Relaxed structures from a DFT study of an O vacancy near the interface of amorphous HfO2 on amorphous Al2O3

They can include metastable forms and reference structures, such as a clean host or a free molecule. Learned potentials proposed many of the starting structures, and made any amorphous part.

A reaction's end (Al52HHf40O157, charge +1), relaxed in r2SCAN:
250
Lattice="11 0 0 0 11 0 0 0 23.3476" pbc="T T T"
Al 3.314 7.153 0.038
O 0.755 4.51 0.158
Hf 0.046 6.544 0.26
Hf 1.194 9.493 0.329
Hf 4.698 2.275 0.44
O 2.421 0.16 0.534
O 9.673 3.072 0.518
O 3.757 5.445 0.551
O 7.093 7.252 0.633
Hf 8.172 1.833 0.816
Hf 4.503 9.985 0.995
Hf 8.046 8.935 1.09
O 1.721 7.603 1.206
O 10.013 8.197 1.161
O 4.41 7.815 1.358
O 8.581 10.97 1.488
O 7.474 4.976 1.597
O 0.986 1.932 1.673
O 6.301 9.814 1.822
Hf 5.359 5.807 1.858
O 4.412 1.113 2.009
O 5.062 3.736 1.966
O 10.183 5.617 2.025
Hf 0.066 3.753 2.146
O 0.839 9.886 2.334
O 7.063 1.759 2.64
Hf 2.329 0.704 2.738
O 3.401 9.905 2.677
O 1.649 4.414 3.035
Hf 2.867 7.97 3.103
Hf 10.624 8.387 3.139
O 8.433 9.03 3.184
Hf 8.449 5.262 3.329
O 3.89 6.26 3.342
Hf 7.363 10.877 3.379
O 9.54 3.464 3.534
O 6.6 6.44 3.521
Hf 5.287 2.6 3.66
O 1.111 7.224 3.767
O 3.462 1.812 4.114
O 9.418 6.968 4.184
O 1.232 0.827 4.42
O 7.082 3.962 4.353
O 8.946 0.542 4.496
O 4.527 4.213 4.603
Hf 2.631 5.07 4.584
O 6.332 9.713 4.724
Hf 7.477 7.921 4.757
Hf 8.377 2.496 5.04
O 3.217 8.444 5.006
O 10.723 9.156 5.007
O 6.444 1.541 5.173
Hf 10.742 0.105 5.481
O 1.861 3.46 5.534
Hf 5.79 5.515 5.614
O 7.8 6.016 5.752
O 5.74 7.518 5.868
Hf 10.664 7.154 6.021
Hf 4.651 9.25 6.025
O 4.161 0.216 6.078
Hf 2.614 1.581 6.052
O 10.132 5.096 6.122
O 1.448 6.035 6.059
O 10.293 2.061 6.187
O 8.51 8.597 6.291
O 3.917 5.594 6.698
O 1.405 0.003 6.805
O 4.269 2.755 6.858
O 8.146 3.182 6.895
Hf 0.677 4.09 7.029
Hf 5.618 1.234 7.214
O 0.976 8.203 7.3
O 9.884 10.617 7.441
O 6.36 4.993 7.53
Hf 8.489 5.11 7.483
O 7.695 0.835 7.586
Hf 7.913 9.834 7.644
Hf 2.583 6.931 7.712
O 5.873 10.1 7.694
O 1.638 2.403 7.835
O 9.726 6.921 7.86
O 3.728 8.662 7.872
Hf 9.421 1.792 8.074
Hf 4.677 4.17 8.303
Hf 0.668 9.938 8.335
O 10.085 3.805 8.417
O 1.64 5.213 8.392
O 3.887 0.788 8.669
O 5.885 2.542 8.825
O 4.107 5.989 9.317
O 0.015 0.822 9.366
O 8.314 9.141 9.441
Hf 4.297 9.918 9.429
Hf 2.222 1.636 9.619
O 8.476 5.543 9.585
O 3.288 3.488 9.723
O 2.138 10.323 9.739
Hf 9.473 7.346 9.806
O 1.998 7.239 9.857
O 10.949 8.732 9.885
O 8.867 2.179 9.993
O 5.824 8.508 10.045
Hf 2.229 5.235 10.334
O 5.848 0.072 10.411
O 0.794 3.805 10.542
Hf 9.607 4.007 10.529
Hf 5.45 2.126 10.771
O 5.587 4.154 10.914
Hf 4.723 7.063 10.909
Hf 7.157 9.743 11.09
O 3.628 8.809 11.151
Hf 10.21 0.827 11.288
O 3.663 1.46 11.255
Hf 1.518 8.805 11.3
O 1.258 1.425 11.597
O 8.269 0.291 11.759
O 8.762 8.213 11.765
O 3.287 6.018 11.988
O 6.434 6.585 11.974
O 10.179 2.681 12.105
O 8.337 4.417 12.067
Al 6.632 4.796 12.097
H 9.492 8.833 12.055
O 10.909 10.017 12.117
Al 0.876 3.175 12.217
O 6.434 2.092 12.603
Al 10.711 6.267 12.571
Al 2.713 1.197 12.745
O 1.137 7.421 12.791
O 0.662 4.803 13.015
O 6.801 9.124 12.996
Al 7.598 7.409 13.092
O 2.102 10.443 13.194
Al 8.106 1.371 13.291
O 2.241 2.923 13.344
O 9.086 6.346 13.565
Al 2.75 6.634 13.617
O 4.212 0.655 13.671
O 9.82 0.727 13.664
O 6.642 4.645 13.868
Al 0.329 10.652 13.871
Al 8.43 4.562 14.012
O 3.537 8.219 13.996
Al 5.602 1.591 14.123
O 8.63 2.81 14.286
Al 3.546 10.028 14.271
O 4.411 5.907 14.445
O 6.997 0.519 14.482
Al 1.527 4.101 14.661
Al 6.811 9.768 14.677
O 6.773 7.336 14.767
O 0.866 1.2 14.864
Al 10.219 2.112 14.896
Al 4.897 7.567 15.027
Al 5.412 4.646 15.112
O 1.977 5.837 15.057
O 10.82 9.63 15.216
O 5.227 2.843 15.341
O 10.82 3.837 15.289
O 5.167 9.514 15.303
O 8.222 9.211 15.597
O 8.438 5.208 15.811
O 3.023 10.784 15.79
Al 8.205 7.337 15.938
Al 2.177 1.338 16.043
O 2.384 3.193 15.98
O 9.97 7.095 16.24
O 9.653 1.219 16.318
Al 10.25 5.194 16.434
Al 9.334 10.422 16.352
Al 0.064 8.457 16.516
O 4.306 7.354 16.686
Al 2.288 6.262 16.804
O 5.86 4.903 16.87
Al 4.333 10.315 17
Al 5.504 2.416 17.116
O 1.632 7.923 17.157
O 5.283 0.747 17.266
O 7.249 2.85 17.339
Al 7.641 4.65 17.329
O 0.736 5.503 17.34
O 7.35 7.198 17.508
Al 8.511 1.654 17.56
O 10.354 9.703 17.638
O 8.015 10.974 17.606
O 2.481 1.551 17.749
Al 2.543 3.391 17.773
Al 5.602 7.64 17.832
O 9.604 4.376 17.939
O 3.201 5.178 17.889
O 5.526 9.361 18.038
O 2.964 10.073 18.216
O 4.418 3.168 18.398
Al 4.911 4.983 18.447
Al 2.121 8.659 18.696
Al 6.889 10.249 18.712
O 1.18 3.55 18.95
Al 0.167 5.048 19.025
O 9.122 2.056 19.135
O 7.624 5.127 19.064
O 5.318 6.586 19.185
Al 10.697 10.381 19.245
Al 2.687 0.512 19.258
Al 8.011 6.973 19.282
O 9.732 6.882 19.52
O 7.662 8.863 19.525
O 0.858 0.64 19.563
Al 8.828 3.844 19.591
O 0.682 8.99 19.686
O 1.124 6.256 19.969
O 3.064 7.921 19.957
O 6.706 0.437 20.095
Al 1.006 2.315 20.201
O 2.76 1.999 20.29
O 5.367 4.434 20.27
Al 3.988 3.215 20.389
O 9.45 10.786 20.399
Al 8.268 1.287 20.54
O 10.278 4.231 20.548
Al 0.01 7.558 20.468
O 3.777 10.649 20.557
Al 2.694 6.312 20.793
O 7.856 3.054 20.884
Al 5.72 6.091 20.992
O 7.268 6.975 21.015
O 2.995 4.536 21.135
Al 7.25 8.714 21.227
Al 3.982 8.893 21.154
Al 5.288 0.309 21.263
O 5.074 2.246 21.433
O 5.667 9.375 21.546
Al 6.391 3.493 21.655
O 4.326 6.968 21.735
O 0.484 2.418 21.914
Al 9.543 10.628 22.144
O 0.08 8.095 22.186
O 8.474 1.01 22.322
Al 10.376 3.871 22.352
O 6.381 5.099 22.428
O 1.942 6.352 22.446
O 8.39 9.307 22.451
O 9.44 5.541 22.733
O 3.119 8.96 22.799
Al 2.512 4.562 22.909
O 0.082 10.957 22.892
O 5.175 0.382 23.045
O 2.831 2.798 23.242
Al 1.351 1.552 23.278
O 6.627 2.725 23.316
Al 7.769 5.732 23.334

A reaction's end (Al52HHf40O157, charge +1), relaxed in r2SCAN:
250
Lattice="11 0 0 0 11 0 0 0 23.3476" pbc="T T T"
Al 3.32 7.163 0.019
O 0.769 4.516 0.151
Hf 0.062 6.554 0.244
Hf 1.212 9.502 0.335
Hf 4.71 2.294 0.438
O 2.44 0.169 0.537
O 9.686 3.082 0.512
O 3.765 5.457 0.534
O 7.121 7.262 0.623
Hf 8.187 1.843 0.809
Hf 4.526 9.99 0.972
Hf 8.077 8.942 1.093
O 1.757 7.607 1.169
O 10.062 8.228 1.152
O 4.433 7.832 1.327
O 8.602 10.982 1.481
O 7.493 4.98 1.575
O 1.001 1.937 1.673
Hf 5.373 5.826 1.839
O 6.323 9.824 1.806
O 5.079 3.764 1.949
O 4.422 1.156 2.014
O 10.204 5.645 2.016
Hf 0.084 3.766 2.143
O 0.898 9.857 2.352
O 7.078 1.775 2.626
Hf 2.36 0.724 2.746
O 3.455 9.937 2.664
O 1.662 4.404 3.034
Hf 2.903 7.999 3.064
Hf 10.676 8.33 3.141
O 8.45 9.032 3.172
Hf 8.445 5.264 3.31
O 3.918 6.285 3.321
Hf 7.384 10.894 3.359
O 9.548 3.479 3.521
O 6.611 6.461 3.491
Hf 5.288 2.638 3.651
O 1.188 7.172 3.697
O 3.478 1.835 4.132
O 9.422 6.959 4.182
O 7.089 3.981 4.335
O 1.258 0.868 4.43
O 8.96 0.565 4.477
O 4.506 4.229 4.607
Hf 2.602 5.165 4.584
Hf 7.463 7.931 4.729
O 6.363 9.754 4.734
Hf 8.38 2.517 5.031
O 3.199 8.508 4.968
O 10.765 9.16 4.97
O 6.439 1.569 5.147
Hf 10.756 0.115 5.447
O 1.894 3.521 5.562
Hf 5.718 5.55 5.63
O 7.746 6.056 5.769
O 5.748 7.58 5.851
O 1.317 6.053 6.034
Hf 4.637 9.281 5.999
O 4.166 0.262 6.072
Hf 2.618 1.635 6.074
O 10.044 5.081 6.117
Hf 10.507 7.18 6.076
O 10.283 2.092 6.168
O 8.576 8.593 6.235
O 3.812 5.857 6.47
O 1.405 0.03 6.814
O 8.09 3.178 6.897
O 4.33 2.819 6.991
Hf 0.625 4.131 6.997
Hf 5.645 1.247 7.158
O 0.91 8.213 7.287
O 9.882 10.628 7.378
O 7.714 0.817 7.473
O 6.274 5.008 7.526
Hf 8.421 5.114 7.477
Hf 2.549 6.965 7.603
Hf 7.906 9.831 7.578
O 5.864 10.114 7.687
O 1.589 2.436 7.829
O 3.694 8.691 7.824
O 9.608 6.915 7.869
Hf 9.407 1.799 8.05
Hf 0.605 9.938 8.304
O 10.052 3.801 8.41
O 1.494 5.359 8.39
O 3.858 0.79 8.65
Hf 4.879 4.026 8.606
O 5.989 2.356 8.916
O 4.134 5.881 9.337
O 10.969 0.823 9.35
O 8.393 9.273 9.383
Hf 4.291 9.937 9.379
Hf 2.207 1.636 9.578
O 8.399 5.508 9.556
O 3.157 3.498 9.677
O 2.096 10.352 9.699
Hf 9.396 7.34 9.873
O 10.991 8.668 9.881
O 8.804 2.165 9.966
O 2.275 7.32 9.968
O 5.775 8.435 10.006
Hf 2.211 5.219 10.236
O 5.851 10.941 10.397
Hf 9.52 4.021 10.5
O 0.695 3.93 10.566
O 5.587 3.977 10.795
Hf 5.591 1.89 10.873
Hf 4.49 7.186 10.861
Hf 7.233 9.615 11.068
O 3.707 1.488 11.242
O 3.637 9.024 11.225
Hf 10.157 0.855 11.261
Hf 1.522 9.028 11.264
O 8.31 7.846 11.488
O 1.263 1.512 11.552
O 8.226 0.274 11.771
O 8.21 4.42 12.04
O 10.117 2.687 12.084
Al 6.478 4.746 12.062
O 3.064 6.005 12.095
O 6.046 6.486 12.06
O 10.963 10.146 12.073
Al 0.798 3.248 12.208
H 1.521 6.801 12.306
Al 10.429 6.211 12.522
O 0.855 7.465 12.611
Al 2.704 1.264 12.72
O 6.443 2.064 12.703
Al 7.403 7.331 12.988
O 6.794 9.104 12.999
O 0.458 4.83 13.081
O 2.114 10.444 13.164
Al 8.102 1.328 13.332
O 2.19 3.004 13.317
O 8.913 6.342 13.576
O 4.182 0.696 13.69
O 9.8 0.721 13.691
Al 3.044 6.449 13.805
O 6.558 4.562 13.852
Al 0.319 10.673 13.856
Al 8.338 4.534 13.983
O 3.54 8.156 14.029
Al 5.604 1.548 14.212
O 8.619 2.802 14.294
Al 3.546 10.02 14.252
O 7.004 0.477 14.534
O 4.489 5.87 14.598
Al 1.468 4.082 14.677
Al 6.837 9.717 14.672
O 0.883 1.206 14.83
O 6.735 7.34 14.77
Al 10.208 2.103 14.909
O 1.986 5.8 15.067
Al 4.941 7.609 15.103
Al 5.464 4.576 15.204
O 10.84 9.621 15.192
O 5.168 9.52 15.288
O 5.241 2.796 15.429
O 10.811 3.79 15.355
O 8.234 9.18 15.615
O 8.4 5.182 15.804
O 3.025 10.759 15.783
Al 8.211 7.294 15.885
Al 2.184 1.322 16.031
O 2.382 3.179 15.971
O 9.982 7.06 16.19
O 9.675 1.203 16.334
Al 10.224 5.17 16.43
Al 9.328 10.408 16.358
Al 0.06 8.439 16.488
O 4.327 7.386 16.733
Al 2.249 6.232 16.832
O 5.88 4.888 16.929
Al 4.333 10.287 17.009
O 1.627 7.902 17.144
Al 5.521 2.378 17.197
O 5.286 0.713 17.314
O 0.71 5.484 17.342
O 7.261 2.836 17.397
Al 7.66 4.651 17.373
O 7.381 7.166 17.498
Al 8.544 1.653 17.583
O 10.359 9.677 17.624
O 8.032 10.976 17.617
O 2.489 1.533 17.738
Al 2.539 3.369 17.77
O 9.573 4.366 17.934
O 3.201 5.164 17.885
Al 5.644 7.632 17.859
O 5.547 9.35 18.039
O 2.965 10.059 18.21
O 4.408 3.157 18.423
Al 4.906 4.977 18.476
Al 2.128 8.641 18.682
Al 6.896 10.251 18.712
O 1.17 3.537 18.94
Al 0.163 5.047 19.035
O 7.637 5.129 19.109
O 9.167 2.049 19.155
O 5.333 6.579 19.201
Al 10.704 10.364 19.232
Al 2.694 0.5 19.254
Al 8.036 6.967 19.289
O 0.863 0.625 19.549
O 9.759 6.863 19.503
O 7.667 8.852 19.52
Al 8.833 3.836 19.609
O 0.694 8.98 19.671
O 1.147 6.256 19.946
O 3.081 7.918 19.943
O 6.724 0.434 20.097
Al 1.001 2.3 20.194
O 2.755 1.989 20.286
O 5.367 4.432 20.275
Al 3.983 3.205 20.395
O 9.463 10.767 20.394
Al 8.288 1.276 20.544
O 10.286 4.238 20.549
Al 0.029 7.551 20.459
O 3.799 10.649 20.54
Al 2.711 6.312 20.782
O 7.855 3.038 20.877
Al 5.741 6.092 20.996
O 7.291 6.979 21.027
O 2.997 4.535 21.123
Al 3.996 8.895 21.141
Al 7.265 8.719 21.231
Al 5.301 0.314 21.26
O 5.081 2.243 21.423
O 5.68 9.38 21.549
Al 6.397 3.491 21.648
O 4.34 6.972 21.726
O 0.492 2.418 21.908
Al 9.566 10.623 22.141
O 0.083 8.096 22.168
O 8.503 1.01 22.318
Al 10.394 3.875 22.354
O 6.396 5.098 22.421
O 1.95 6.355 22.424
O 8.407 9.31 22.449
O 9.458 5.548 22.721
O 3.129 8.973 22.777
Al 2.521 4.569 22.901
O 0.101 10.961 22.89
O 5.19 0.399 23.041
O 2.842 2.805 23.23
Al 1.364 1.556 23.278
O 6.639 2.727 23.303
Al 7.788 5.744 23.316

A reaction's end (Al52HHf40O157, charge +1), relaxed in r2SCAN:
250
Lattice="11 0 0 0 11 0 0 0 23.3476" pbc="T T T"
Al 3.326 7.163 0.02
O 0.772 4.516 0.151
Hf 0.068 6.554 0.242
Hf 1.216 9.503 0.337
Hf 4.713 2.287 0.44
O 2.44 0.168 0.538
O 9.686 3.08 0.511
O 3.771 5.454 0.534
O 7.138 7.264 0.616
Hf 8.188 1.842 0.808
Hf 4.535 9.989 0.981
Hf 8.088 8.943 1.093
O 1.766 7.61 1.162
O 10.075 8.23 1.151
O 4.442 7.827 1.331
O 8.614 10.982 1.48
O 7.491 4.976 1.575
O 1.003 1.933 1.678
Hf 5.374 5.815 1.843
O 6.335 9.823 1.808
O 4.425 1.144 2.012
O 5.079 3.754 1.955
O 10.201 5.639 2.013
Hf 0.088 3.765 2.144
O 0.899 9.863 2.351
O 7.081 1.768 2.626
O 3.457 9.931 2.668
Hf 2.359 0.716 2.751
O 1.664 4.399 3.038
Hf 2.911 7.99 3.064
Hf 10.681 8.334 3.144
O 8.461 9.03 3.173
Hf 8.452 5.26 3.306
O 3.924 6.274 3.321
Hf 7.402 10.893 3.366
O 9.557 3.476 3.528
O 6.619 6.453 3.496
Hf 5.296 2.627 3.657
O 1.193 7.173 3.677
O 3.485 1.825 4.132
O 9.427 6.953 4.183
O 7.103 3.978 4.345
O 1.267 0.854 4.445
O 8.974 0.565 4.491
O 4.519 4.219 4.611
Hf 2.612 5.156 4.589
Hf 7.469 7.927 4.73
O 6.369 9.748 4.726
Hf 8.391 2.518 5.047
O 3.203 8.494 4.972
O 10.774 9.155 4.974
O 6.455 1.563 5.155
Hf 10.767 0.101 5.471
O 1.91 3.509 5.567
Hf 5.727 5.544 5.635
O 7.753 6.061 5.789
O 5.756 7.575 5.85
O 1.305 6.053 6.007
Hf 4.645 9.273 5.998
O 4.178 0.252 6.067
Hf 2.629 1.621 6.078
O 10.037 5.074 6.135
Hf 10.491 7.176 6.087
O 10.297 2.093 6.191
O 8.585 8.597 6.232
O 3.813 5.861 6.449
O 1.418 0.016 6.834
O 8.104 3.174 6.916
O 4.342 2.797 6.995
Hf 0.621 4.108 6.987
Hf 5.655 1.223 7.164
O 0.894 8.211 7.291
O 9.898 10.623 7.398
O 7.728 0.812 7.489
O 6.281 4.994 7.53
Hf 8.425 5.114 7.496
Hf 2.533 6.97 7.574
Hf 7.92 9.828 7.587
O 5.88 10.098 7.682
O 1.59 2.414 7.836
O 3.693 8.687 7.811
O 9.598 6.919 7.885
Hf 9.419 1.796 8.07
O 1.511 5.332 8.346
Hf 0.627 9.928 8.341
O 10.068 3.795 8.435
O 3.869 0.757 8.647
Hf 4.897 4 8.612
O 5.998 2.325 8.927
O 4.177 5.854 9.336
O 10.961 0.808 9.378
O 8.389 9.292 9.405
Hf 4.26 9.895 9.399
Hf 2.234 1.589 9.562
O 8.421 5.511 9.587
O 3.166 3.467 9.659
O 2.108 10.332 9.729
O 2.274 7.298 9.886
Hf 9.381 7.367 9.893
O 10.986 8.658 9.899
O 8.812 2.186 9.994
O 5.759 8.428 10.015
Hf 2.258 5.221 10.187
O 5.807 10.926 10.423
Hf 9.521 4.021 10.523
O 0.691 4.022 10.624
O 5.619 3.967 10.788
Hf 5.598 1.882 10.887
Hf 4.503 7.144 10.876
Hf 7.206 9.622 11.079
O 3.601 8.952 11.243
Hf 10.155 0.834 11.29
O 3.711 1.502 11.259
Hf 1.488 8.867 11.34
O 1.273 1.517 11.545
O 8.282 7.866 11.502
O 8.208 0.289 11.775
O 3.067 5.915 12.045
O 10.136 2.705 12.112
O 8.226 4.453 12.071
Al 6.483 4.749 12.067
O 6.063 6.487 12.051
O 10.961 10.129 12.081
Al 0.818 3.182 12.177
H 1.28 5.339 12.63
Al 10.467 6.516 12.554
Al 2.709 1.25 12.726
O 6.441 2.086 12.718
O 1.045 7.471 12.822
O 0.485 4.926 13.023
Al 7.38 7.35 13.005
O 6.767 9.119 13.011
O 2.103 10.493 13.187
Al 8.09 1.338 13.343
O 2.152 3.03 13.34
O 8.93 6.414 13.603
O 4.177 0.72 13.714
O 9.807 0.737 13.672
Al 2.764 6.641 13.682
O 6.541 4.61 13.858
Al 0.324 10.674 13.864
Al 8.322 4.559 13.99
O 3.502 8.232 14.014
Al 5.597 1.577 14.231
O 8.613 2.82 14.294
Al 3.531 10.052 14.266
O 6.994 0.492 14.544
O 4.352 5.919 14.502
Al 6.805 9.73 14.687
Al 1.548 4.04 14.778
O 6.691 7.332 14.771
O 0.87 1.221 14.865
Al 10.204 2.117 14.899
Al 5.368 4.658 15.15
O 1.937 5.796 15.062
Al 4.867 7.589 15.056
O 10.818 9.637 15.201
O 10.829 3.825 15.282
O 5.143 9.527 15.3
O 5.205 2.86 15.393
O 8.218 9.181 15.599
O 8.408 5.194 15.788
O 2.989 10.743 15.802
Al 8.2 7.298 15.861
O 2.422 3.147 16.021
Al 2.167 1.293 16.075
O 9.975 7.072 16.198
O 9.645 1.214 16.314
Al 9.316 10.412 16.347
Al 10.232 5.19 16.42
Al 0.051 8.45 16.495
O 4.294 7.381 16.716
Al 2.261 6.244 16.822
O 5.849 4.916 16.892
Al 4.331 10.29 16.998
Al 5.495 2.413 17.149
O 1.617 7.908 17.145
O 5.251 0.747 17.216
Al 7.635 4.658 17.334
O 0.719 5.478 17.336
O 7.238 2.849 17.357
O 7.374 7.172 17.481
Al 8.507 1.655 17.56
O 10.347 9.695 17.625
O 8.01 10.974 17.599
O 2.469 1.521 17.775
Al 2.553 3.359 17.815
Al 5.631 7.634 17.827
O 9.576 4.362 17.911
O 3.196 5.166 17.891
O 5.555 9.36 18.029
O 2.976 10.056 18.225
O 4.409 3.161 18.421
Al 4.906 4.987 18.466
Al 2.126 8.64 18.684
Al 6.919 10.226 18.721
O 1.166 3.537 18.952
Al 0.155 5.047 19.029
O 9.137 2.047 19.129
O 7.625 5.122 19.073
O 5.334 6.591 19.186
Al 10.701 10.368 19.235
Al 2.693 0.49 19.279
Al 8.033 6.958 19.268
O 9.759 6.84 19.487
O 7.694 8.842 19.519
O 0.864 0.618 19.582
Al 8.825 3.833 19.583
O 0.682 8.973 19.662
O 1.143 6.248 19.949
O 3.073 7.917 19.95
O 6.721 0.429 20.083
Al 1.006 2.3 20.206
O 2.761 1.994 20.294
O 5.368 4.438 20.27
Al 3.992 3.208 20.402
O 9.455 10.777 20.389
Al 8.28 1.281 20.535
O 10.273 4.227 20.539
Al 0.021 7.541 20.451
O 3.798 10.647 20.554
Al 2.707 6.31 20.782
O 7.851 3.043 20.866
Al 5.741 6.094 20.989
O 7.296 6.967 21.011
O 3.001 4.534 21.126
Al 4.002 8.888 21.144
Al 7.277 8.705 21.23
Al 5.309 0.307 21.26
O 5.09 2.242 21.424
O 5.692 9.373 21.531
Al 6.401 3.493 21.651
O 4.344 6.972 21.724
O 0.494 2.421 21.915
Al 9.563 10.631 22.137
O 0.08 8.084 22.159
O 8.494 1.014 22.312
Al 10.39 3.876 22.35
O 6.398 5.101 22.419
O 1.956 6.353 22.426
O 8.414 9.31 22.445
O 9.461 5.544 22.718
O 3.14 8.973 22.782
Al 2.524 4.568 22.904
O 0.101 10.958 22.886
O 5.199 0.392 23.04
O 2.846 2.804 23.234
Al 1.367 1.557 23.283
O 6.641 2.73 23.306
Al 7.792 5.74 23.317
